Relaxed structures from a DFT study of these cases:
- the reaction Al(acac)2* + F* + Hacac(g) → Al(acac)3* + HF(g) at a top Al atom (originally bonded to 3 O and 3 F) on fluorinated α-Al2O3(0001), with 15.3 F per nm²
- a top Al atom (originally bonded to 3 O and 3 F) carrying 2 acac (the surface has 2 F fewer) on fluorinated α-Al2O3(0001), with 15.3 F per nm²
- the reaction Al* + 3 F* → Al vacancy + AlF3(g) at a top Al atom (originally bonded to 3 O and 3 F) on fluorinated α-Al2O3(0001), with 15.3 F per nm²
- the reaction Al(acac)3* → Al vacancy + Al(acac)3(g) at a top Al atom (originally bonded to 3 O and 3 F) on fluorinated α-Al2O3(0001), with 15.3 F per nm²
- the reaction Al* + 3 F* + 3 Hacac(g) → Al vacancy + Al(acac)3(g) + 3 HF(g) at a top Al atom (originally bonded to 3 O and 3 F) on fluorinated α-Al2O3(0001), with 15.3 F per nm²
- a top Al atom (originally bonded to 3 O and 3 F) carrying 3 acac (the surface has 3 F fewer) on fluorinated α-Al2O3(0001), with 15.3 F per nm²
- the reaction Al* + 3 F* + 3 Sn(acac)2(g) → Al vacancy + Al(acac)3(g) + 3 SnF(acac)(g) at a top Al atom (originally bonded to 3 O and 3 F) on fluorinated α-Al2O3(0001), with 15.3 F per nm²
- the reaction Al(acac)2* + F* + Sn(acac)2(g) → Al(acac)3* + SnF(acac)(g) at a top Al atom (originally bonded to 3 O and 3 F) on fluorinated α-Al2O3(0001), with 15.3 F per nm²

They can include metastable forms and reference structures, such as a clean host or a free molecule. Learned potentials proposed many of the starting structures, and made any amorphous part.

A slab (Al42C15F39H21O48), relaxed in r2SCAN+rVV10 with the first 28 atoms held:
165
Lattice="12.5758 0 0 -6.2879 10.891 0 0 0 25" pbc="T T F"
F 10.91 0.639 6
F 1.387 1.123 6
F 3.873 1.349 6
F 6.419 2.195 6
F 9.472 2.679 6
F -0.618 2.905 6
F 1.928 3.751 6
F 4.981 4.235 6
F 7.466 4.461 6
F -2.563 5.307 6
F 0.489 5.791 6
F 2.975 6.017 6
F 5.521 6.863 6
F -4.002 7.347 6
F -1.516 7.573 6
F 1.03 8.419 6
F 4.082 8.903 6
F 6.568 9.129 6
F -3.462 9.975 6
F -0.409 10.459 6
F 2.077 10.684 6
Al 5.391 1.038 6.824
Al 0.899 2.593 6.824
Al 8.984 4.149 6.824
Al 4.492 5.705 6.824
Al 0.001 7.261 6.824
Al -4.491 8.817 6.824
Al 3.594 10.373 6.824
Al 6.287 3.628 7.146
Al 1.801 5.184 7.144
Al -2.695 6.745 7.147
Al 0.895 9.855 7.145
Al 2.67 0.511 7.168
Al 10.8 2.056 7.164
Al 5.4 8.327 7.163
O 2.302 2.136 8.035
O 6.983 7.825 8.039
O 4.275 0.078 8.069
O 6.768 0.549 8.067
O 9.576 0.938 8.057
O -0.21 1.639 8.089
O 5.121 2.481 8.065
O 7.874 3.19 8.077
O 10.369 3.661 8.083
O 0.629 4.051 8.059
O 3.388 4.75 8.068
O 5.884 5.213 8.062
O 8.718 5.581 8.07
O -1.108 6.296 8.07
O 1.393 6.782 8.068
O 4.221 7.149 8.067
O -3.095 8.323 8.066
O -0.28 8.7 8.07
O 2.466 9.418 8.062
O 4.97 9.912 8.089
O -4.769 10.247 8.087
Al 8.06 1.549 8.863
Al 3.595 3.102 8.87
Al -0.885 4.66 8.856
Al 7.195 6.216 8.858
Al 2.703 7.794 8.85
Al -1.811 9.338 8.873
Al 0.008 0.013 9.145
Al 5.356 1.041 9.429
Al 0.928 2.577 9.404
Al 8.989 4.145 9.424
Al 4.492 5.688 9.401
Al 0.001 7.267 9.418
Al -4.506 8.823 9.412
Al 3.612 10.407 9.406
O 1.147 1.021 10.206
O 3.857 1.673 10.239
O 6.697 2.039 10.239
O -0.589 3.224 10.243
O 2.216 3.627 10.226
O 4.714 4.075 10.24
O 5.807 6.67 10.215
O 8.31 7.166 10.238
O 1.311 8.266 10.245
O 3.811 8.769 10.22
O 6.564 9.38 10.192
O -0.7 10.293 10.231
O 8.358 0.119 10.259
O 11.116 0.504 10.268
O 9.198 2.518 10.294
O 7.476 4.771 10.254
O -2.274 5.132 10.263
O 0.234 5.645 10.254
O 3.004 6.359 10.254
O -1.514 7.886 10.253
O -3.208 9.801 10.265
Al 10.805 2.036 11.047
Al 5.455 8.297 10.977
Al 6.281 3.636 11.141
Al 1.839 5.202 11.149
Al 0.87 9.854 11.122
Al 2.506 0.477 11.2
Al -2.687 6.739 11.152
Al 3.581 3.078 11.442
Al -0.856 4.667 11.442
Al 2.727 7.822 11.439
Al 8.086 1.547 11.466
Al 7.192 6.238 11.462
Al -1.829 9.358 11.463
F 6.994 0.411 12.273
F 2.525 1.974 12.292
F 5.104 2.805 12.312
F 7.583 3.015 12.325
F -1.755 3.41 12.312
F 0.651 4.394 12.322
F 3.133 4.564 12.31
F 6.168 5.082 12.317
F 8.694 5.922 12.334
F -1.393 6.089 12.34
F 1.759 6.653 12.339
F 4.289 7.684 12.273
F 6.68 7.735 12.26
F -2.803 8.164 12.329
F -0.302 9.043 12.312
F 2.193 9.276 12.308
F -2.318 10.821 12.296
O 9.633 1.263 12.54
F -4.802 10.493 12.464
O 0.014 1.375 13.492
C 9.61 1.418 13.87
H 5.172 1.494 14.247
O 5.611 9.767 14.171
Al -5.302 10.705 14.21
H 8.056 0.04 14.32
H 7.516 1.708 14.276
C -0.573 2.101 14.344
H 3.176 8.713 14.266
H -3.204 6.826 14.549
H 4.304 7.401 14.54
O 2.571 0.735 14.572
C 8.341 1.061 14.573
C 10.626 1.925 14.636
H -0.003 4.099 14.651
O -4.556 9.085 14.718
H 1.268 2.919 15.031
C 3.898 8.315 14.975
C 3.655 0.28 15.051
C 0.202 3.123 15.104
C 4.754 1.276 15.233
C -3.384 8.842 15.163
C 5.001 9.301 15.192
C -2.415 9.824 15.365
C -3.095 7.407 15.466
H 8.482 1.139 15.648
H 4.349 2.211 15.624
H 10.331 2.213 15.637
H -1.447 9.53 15.745
H 5.545 0.903 15.881
H -2.095 7.262 15.871
H 3.396 8.077 15.91
O 0.597 0.377 15.987
H -0.118 3.168 16.144
H -3.841 7.035 16.173
C 5.27 9.666 16.521
C 6.171 10.666 16.852
H 4.692 9.201 17.305
C 0.049 0.233 18.269
H -0.158 1.305 18.328
H 1.091 0.097 18.566
H 5.687 10.591 18.959

A slab (Al42C15F39H21O48), relaxed in r2SCAN+rVV10 with the first 28 atoms held:
165
Lattice="12.5758 0 0 -6.2879 10.891 0 0 0 25" pbc="T T F"
F 10.91 0.639 6
F 1.387 1.123 6
F 3.873 1.349 6
F 6.419 2.195 6
F 9.472 2.679 6
F -0.618 2.905 6
F 1.928 3.751 6
F 4.981 4.235 6
F 7.466 4.461 6
F -2.563 5.307 6
F 0.489 5.791 6
F 2.975 6.017 6
F 5.521 6.863 6
F -4.002 7.347 6
F -1.516 7.573 6
F 1.03 8.419 6
F 4.082 8.903 6
F 6.568 9.129 6
F -3.462 9.975 6
F -0.409 10.459 6
F 2.077 10.684 6
Al 5.391 1.038 6.824
Al 0.899 2.593 6.824
Al 8.984 4.149 6.824
Al 4.492 5.705 6.824
Al 0.001 7.261 6.824
Al -4.491 8.817 6.824
Al 3.594 10.373 6.824
Al 6.289 3.63 7.142
Al 1.798 5.187 7.148
Al -2.694 6.742 7.147
Al 0.9 9.854 7.148
Al 2.672 0.511 7.162
Al 10.799 2.058 7.162
Al 5.394 8.323 7.163
O 9.577 0.934 8.046
O 2.309 2.13 8.048
O 6.98 7.826 8.045
O 4.277 0.076 8.072
O 6.768 0.553 8.069
O -0.199 1.635 8.087
O 5.121 2.483 8.063
O 7.866 3.194 8.062
O 10.373 3.667 8.071
O 0.632 4.048 8.063
O 3.383 4.754 8.07
O 5.878 5.214 8.062
O 8.715 5.585 8.069
O -1.109 6.297 8.075
O 1.39 6.781 8.076
O 4.216 7.149 8.073
O -3.097 8.322 8.063
O -0.278 8.704 8.074
O 2.468 9.413 8.063
O 4.973 9.901 8.086
O -4.771 10.248 8.088
Al 8.074 1.561 8.869
Al 3.604 3.12 8.866
Al -0.886 4.66 8.872
Al 7.188 6.211 8.866
Al 2.697 7.793 8.878
Al -1.807 9.33 8.869
Al 0 -0.001 9.13
Al 5.404 1.038 9.41
Al 0.92 2.576 9.406
Al 8.977 4.16 9.409
Al 4.486 5.695 9.41
Al 0.003 7.261 9.434
Al -4.517 8.805 9.404
Al 3.597 10.4 9.405
O 8.339 0.117 10.236
O 11.13 0.507 10.22
O 1.159 1.001 10.227
O 3.897 1.683 10.227
O 6.694 2.041 10.244
O 9.169 2.535 10.222
O -0.599 3.212 10.229
O 2.219 3.611 10.24
O 4.709 4.074 10.244
O 7.465 4.777 10.244
O 5.801 6.673 10.224
O 8.309 7.163 10.238
O 3.809 8.767 10.229
O 6.574 9.382 10.217
O -3.208 9.805 10.232
O -2.28 5.112 10.273
O 0.223 5.631 10.261
O 3.005 6.361 10.273
O -1.525 7.882 10.258
O 1.303 8.267 10.259
O -0.721 10.309 10.269
Al 2.672 0.567 10.985
Al 10.746 2.033 10.987
Al 5.443 8.291 10.986
Al 6.29 3.629 11.155
Al 1.824 5.207 11.164
Al -2.691 6.712 11.164
Al 0.874 9.864 11.166
Al 8.1 1.547 11.477
Al 3.585 3.108 11.471
Al -0.868 4.621 11.477
Al 7.187 6.232 11.472
Al 2.728 7.835 11.49
Al -1.849 9.333 11.471
F 7.047 0.421 12.317
F 9.659 1.239 12.258
F 2.533 1.913 12.271
F 5.1 2.792 12.313
F 7.609 3.021 12.311
F -1.718 3.309 12.328
F 0.655 4.37 12.325
F 3.121 4.568 12.328
F 6.159 5.075 12.312
F 8.686 5.906 12.328
F -1.402 6.063 12.342
F 1.74 6.647 12.335
F 4.297 7.741 12.323
F 6.69 7.743 12.262
F -2.83 8.145 12.327
F -0.337 9.061 12.327
F 2.176 9.281 12.317
F -2.558 10.729 12.33
H 5.794 10.662 12.432
H -5.196 10.241 13.151
C 6.399 10.682 13.341
H 0.242 0.843 13.614
C 5.685 9.99 14.468
H 6.829 2.157 14.585
O 4.438 10.226 14.554
H 1.035 6.594 14.668
H -0.573 7.371 14.676
H 5.342 1.195 14.796
H -5.13 8.978 15.132
C 6.329 1.412 15.202
C 0.39 7.306 15.179
H -0.759 9.733 15.154
C 7.184 0.186 15.314
C 1.072 8.636 15.283
C 6.402 9.168 15.335
C 0.312 9.809 15.28
O 8.436 0.386 15.447
O 2.342 8.614 15.39
Al 3.383 10.006 16.095
H 6.212 1.846 16.199
H 0.226 6.932 16.195
C 5.792 8.53 16.423
O 10.674 0.534 16.846
O 4.587 8.724 16.767
H 7.59 7.433 16.915
H -1.486 3.143 17.136
H 6.056 6.582 17.212
C 6.563 7.548 17.252
O 2.396 9.854 17.704
C 10.353 1.28 17.824
C -1.377 2.503 18.014
H -0.327 2.21 18.065
H 6.549 7.872 18.295
C 2.248 10.731 18.61
C 9.295 1.011 18.698
H -1.646 3.064 18.906
H 0.235 10.305 19.125
H 9.098 1.701 19.506
C 1.193 10.434 19.633
H 1.425 9.483 20.117
H 7.394 0.324 20.386

A slab (Al42C15F39H21O48), relaxed in r2SCAN+rVV10 with the first 28 atoms held:
165
Lattice="12.5758 0 0 -6.2879 10.891 0 0 0 25" pbc="T T F"
F 10.91 0.639 6
F 1.387 1.123 6
F 3.873 1.349 6
F 6.419 2.195 6
F 9.472 2.679 6
F -0.618 2.905 6
F 1.928 3.751 6
F 4.981 4.235 6
F 7.466 4.461 6
F -2.563 5.307 6
F 0.489 5.791 6
F 2.975 6.017 6
F 5.521 6.863 6
F -4.002 7.347 6
F -1.516 7.573 6
F 1.03 8.419 6
F 4.082 8.903 6
F 6.568 9.129 6
F -3.462 9.975 6
F -0.409 10.459 6
F 2.077 10.684 6
Al 5.391 1.038 6.824
Al 0.899 2.593 6.824
Al 8.984 4.149 6.824
Al 4.492 5.705 6.824
Al 0.001 7.261 6.824
Al -4.491 8.817 6.824
Al 3.594 10.373 6.824
Al 6.288 3.635 7.144
Al 1.801 5.188 7.147
Al -2.698 6.741 7.146
Al 0.902 9.851 7.148
Al 2.67 0.511 7.16
Al 10.8 2.054 7.161
Al 5.396 8.322 7.17
O 9.576 0.932 8.041
O 2.312 2.131 8.046
O 6.986 7.829 8.04
O 4.28 0.077 8.073
O 6.768 0.551 8.07
O -0.195 1.634 8.084
O 5.124 2.483 8.065
O 7.863 3.193 8.061
O 10.369 3.666 8.069
O 0.632 4.048 8.06
O 3.385 4.756 8.064
O 5.878 5.22 8.07
O 8.708 5.586 8.074
O -1.114 6.297 8.074
O 1.385 6.783 8.073
O 4.218 7.15 8.075
O -3.094 8.319 8.062
O -0.28 8.703 8.075
O 2.469 9.409 8.07
O 4.971 9.895 8.092
O -4.765 10.25 8.085
Al 8.079 1.556 8.853
Al 3.606 3.131 8.856
Al -0.889 4.658 8.858
Al 7.175 6.228 8.88
Al 2.703 7.787 8.88
Al -1.81 9.329 8.86
Al 6.293 10.874 9.14
Al 5.402 1.033 9.409
Al 0.918 2.568 9.394
Al 8.964 4.165 9.402
Al 4.509 5.73 9.436
Al 0.001 7.258 9.427
Al -4.521 8.799 9.403
Al 3.604 10.374 9.419
O 8.34 0.109 10.242
O 11.129 0.514 10.198
O 1.157 1.006 10.229
O 3.896 1.681 10.225
O 9.159 2.535 10.212
O -0.606 3.21 10.217
O 2.217 3.602 10.232
O 7.457 4.773 10.248
O 2.974 6.34 10.244
O 8.316 7.163 10.244
O 6.601 9.381 10.219
O -3.199 9.8 10.227
O 6.687 2.035 10.251
O 4.706 4.08 10.25
O -2.288 5.105 10.275
O 0.21 5.621 10.251
O 5.808 6.717 10.258
O -1.521 7.874 10.266
O 1.296 8.258 10.263
O 3.802 8.758 10.274
O -0.709 10.303 10.272
Al 10.741 2.032 10.949
Al 2.668 0.56 10.977
Al 1.81 5.189 11.134
Al 6.285 3.63 11.157
Al -2.702 6.706 11.157
Al 5.448 8.457 11.208
Al 0.887 9.845 11.167
Al 8.083 1.545 11.452
Al 3.585 3.102 11.456
Al -0.873 4.614 11.458
Al 7.16 6.235 11.461
Al 2.731 7.785 11.473
Al -1.839 9.327 11.454
F 9.645 1.253 12.242
F 7.08 0.4 12.34
F 2.541 1.911 12.276
F 5.091 2.787 12.321
F 7.605 3.004 12.321
F -1.715 3.297 12.326
F 0.648 4.337 12.303
F 3.107 4.557 12.324
F 6.166 5.055 12.328
F 8.68 5.896 12.322
F -1.405 6.049 12.346
F 1.685 6.616 12.314
F 4.228 7.449 12.319
F -2.822 8.147 12.337
F -2.527 10.737 12.306
F 6.721 7.683 12.356
F -0.342 9.071 12.354
F 2.166 9.215 12.352
O 5.13 9.74 12.528
H -4.927 9.642 13.194
C 5.655 10.373 13.486
C -5.52 10.382 13.716
H 3.699 10.653 14.238
H 10.984 1.229 14.301
C 10.986 0.146 14.431
H 9.769 4.245 14.457
H 3.177 5.513 14.468
C 1.404 0.303 14.641
H -3.052 10.059 14.589
H 3.439 0.927 14.75
H -0.112 6.34 14.739
H -2.467 5.95 14.787
H 2.194 6.923 14.897
C 2.826 0.068 15.036
O 0.805 1.298 15.201
C -2.398 4.944 15.192
C 0.076 5.39 15.218
C 2.529 5.945 15.233
C -0.995 4.552 15.51
C 1.392 5.02 15.498
H 4.999 10.863 15.463
O 1.704 3.886 16.012
O -0.856 3.405 16.079
H 9.565 4.851 16.091
H 3.126 6.039 16.142
H -3.421 10.877 16.125
Al 0.651 2.47 16.505
O -0.502 1.457 17.577
O 2.016 2.101 17.703
H 4.435 10.127 18.011
H 4.214 0.826 18.332
C -0.221 0.533 18.407
C 2.128 1.136 18.535
C 1.071 0.3 18.888
C 4.914 10.594 18.874
C 3.486 0.958 19.135
H 10.457 0.357 19.33
H 5.216 9.828 19.584
H -5.049 10.39 19.592
H 3.765 1.873 19.661
H 3.531 0.114 19.818

A slab (Al42C15F39H21O48), relaxed in r2SCAN+rVV10 with the first 28 atoms held:
165
Lattice="12.5758 0 0 -6.2879 10.891 0 0 0 25" pbc="T T F"
F 10.91 0.639 6
F 1.387 1.123 6
F 3.873 1.349 6
F 6.419 2.195 6
F 9.472 2.679 6
F -0.618 2.905 6
F 1.928 3.751 6
F 4.981 4.235 6
F 7.466 4.461 6
F -2.563 5.307 6
F 0.489 5.791 6
F 2.975 6.017 6
F 5.521 6.863 6
F -4.002 7.347 6
F -1.516 7.573 6
F 1.03 8.419 6
F 4.082 8.903 6
F 6.568 9.129 6
F -3.462 9.975 6
F -0.409 10.459 6
F 2.077 10.684 6
Al 5.391 1.038 6.824
Al 0.899 2.593 6.824
Al 8.984 4.149 6.824
Al 4.492 5.705 6.824
Al 0.001 7.261 6.824
Al -4.491 8.817 6.824
Al 3.594 10.373 6.824
Al 6.286 3.629 7.144
Al 1.8 5.184 7.144
Al -2.694 6.745 7.147
Al 0.896 9.854 7.146
Al 2.671 0.511 7.168
Al 10.8 2.056 7.163
Al 5.399 8.327 7.164
O 2.305 2.138 8.033
O 6.984 7.827 8.038
O 4.277 0.077 8.073
O 6.768 0.548 8.064
O 9.576 0.936 8.054
O -0.208 1.64 8.086
O 5.12 2.481 8.065
O 7.871 3.191 8.072
O 10.369 3.663 8.08
O 0.629 4.052 8.061
O 3.386 4.752 8.068
O 5.881 5.214 8.06
O 8.718 5.583 8.069
O -1.109 6.296 8.073
O 1.392 6.781 8.072
O 4.218 7.151 8.069
O -3.093 8.322 8.066
O -0.278 8.699 8.072
O 2.467 9.417 8.066
O 4.97 9.908 8.089
O -4.767 10.247 8.088
Al 8.061 1.549 8.856
Al 3.596 3.105 8.868
Al -0.886 4.661 8.86
Al 7.191 6.219 8.853
Al 2.7 7.794 8.858
Al -1.809 9.334 8.878
Al 0.013 0.011 9.146
Al 5.359 1.034 9.428
Al 0.928 2.579 9.4
Al 8.985 4.15 9.416
Al 4.49 5.697 9.402
Al 0.004 7.265 9.424
Al -4.504 8.822 9.415
Al 3.611 10.402 9.407
O 11.123 0.505 10.249
O 1.159 1.027 10.2
O 3.859 1.674 10.242
O 6.69 2.034 10.235
O -0.595 3.219 10.238
O 2.216 3.624 10.232
O 4.708 4.077 10.236
O 7.467 4.775 10.238
O 5.801 6.68 10.215
O 8.313 7.166 10.239
O 3.814 8.769 10.238
O 6.569 9.38 10.196
O -0.688 10.295 10.243
O 8.354 0.118 10.257
O 9.191 2.52 10.27
O -2.278 5.121 10.273
O 0.229 5.639 10.261
O 3.001 6.358 10.259
O -1.509 7.881 10.259
O 1.313 8.266 10.254
O -3.195 9.799 10.26
Al 10.786 2.029 11.019
Al 5.454 8.313 11.004
Al 6.273 3.639 11.125
Al 2.545 0.494 11.171
Al 1.834 5.199 11.152
Al -2.685 6.735 11.157
Al 0.882 9.859 11.15
Al 3.585 3.086 11.448
Al 7.188 6.234 11.446
Al 2.724 7.816 11.45
Al 8.081 1.555 11.453
Al -0.858 4.644 11.453
Al -1.821 9.358 11.471
F 7.046 0.422 12.33
F 2.55 1.971 12.317
F 5.107 2.809 12.313
F 7.583 3.045 12.274
F -1.73 3.349 12.33
F 0.656 4.377 12.324
F 3.134 4.569 12.313
F 6.163 5.084 12.309
F 8.686 5.909 12.326
F 1.747 6.644 12.342
F 4.272 7.672 12.308
F 6.669 7.714 12.26
F -2.787 8.154 12.333
F -0.295 9.048 12.323
F 2.201 9.262 12.327
F -2.299 10.826 12.293
F -1.402 6.059 12.356
F -4.772 10.562 12.42
O 9.621 1.225 12.48
O 5.493 10.074 13.381
C 9.535 1.16 13.819
O 0.311 1.497 14.08
H 9.085 3.223 14.13
Al -5.328 10.629 14.128
C 4.567 9.932 14.227
H 7.722 2.157 14.404
H -0.981 3.616 14.394
O -4.761 8.869 14.384
C 8.802 2.251 14.534
C 9.971 0.102 14.558
H 4.994 1.453 14.572
O 2.634 0.293 14.713
H -2.797 7.181 14.704
H 3.503 8.162 14.702
C 0.78 2.462 14.777
H 8.283 6.288 14.815
H 5.271 7.991 14.781
C 4.435 8.653 14.992
C 2.974 1.439 15.149
C -0.15 3.594 15.091
H 0.366 4.553 15.093
C 2.08 2.502 15.288
C -3.671 7.019 15.338
C 4.421 1.592 15.494
C -4.431 8.3 15.467
H 9.599 0.076 15.575
H 9.03 2.21 15.597
H 2.421 3.417 15.751
H 4.65 2.568 15.917
O -6.03 10.609 15.903
H -0.551 3.424 16.096
H 4.369 8.865 16.06
H 4.722 0.798 16.181
H -3.371 6.618 16.304
C -4.778 8.796 16.735
C -5.596 9.911 16.882
H -4.458 8.257 17.616
C 6.527 10.358 18.239
H 5.435 10.361 18.271
H 0.562 0.498 18.397
H 6.911 9.727 19.037

A molecule (AlC15H21O6), relaxed in r2SCAN+rVV10:
43
AlC15H21O6
Al 0.015 0 0.007
O 0.309 0.183 1.856
C 1.251 -0.292 2.563
C 1.192 0.031 4.025
C 2.298 -1.069 2.057
C 2.403 -1.398 0.702
C 3.549 -2.234 0.217
O 1.574 -1.033 -0.188
H 1.203 1.116 4.149
H 2.014 -0.408 4.585
H 0.242 -0.323 4.43
H 3.053 -1.43 2.739
H 3.155 -3.136 -0.255
H 4.234 -2.51 1.016
H 4.09 -1.684 -0.555
O -0.958 -1.582 0.307
C -2.203 -1.724 0.51
C -2.672 -3.134 0.704
C -3.117 -0.666 0.559
C -2.733 0.669 0.393
C -3.757 1.761 0.461
O -1.539 1.047 0.181
H -2.416 -3.717 -0.183
H -3.742 -3.198 0.886
H -2.13 -3.578 1.541
H -4.159 -0.888 0.738
H -3.734 2.33 -0.47
H -3.484 2.453 1.261
H -4.762 1.383 0.633
O -0.308 -0.188 -1.837
C 0.054 0.571 -2.789
C -0.384 0.146 -4.159
C 0.81 1.735 -2.623
C 1.248 2.175 -1.37
C 2.06 3.43 -1.254
O 1.004 1.575 -0.278
H -1.473 0.072 -4.177
H 0.004 -0.854 -4.361
H -0.052 0.83 -4.936
H 1.069 2.315 -3.497
H 1.53 4.135 -0.61
H 2.256 3.893 -2.218
H 3.005 3.198 -0.759
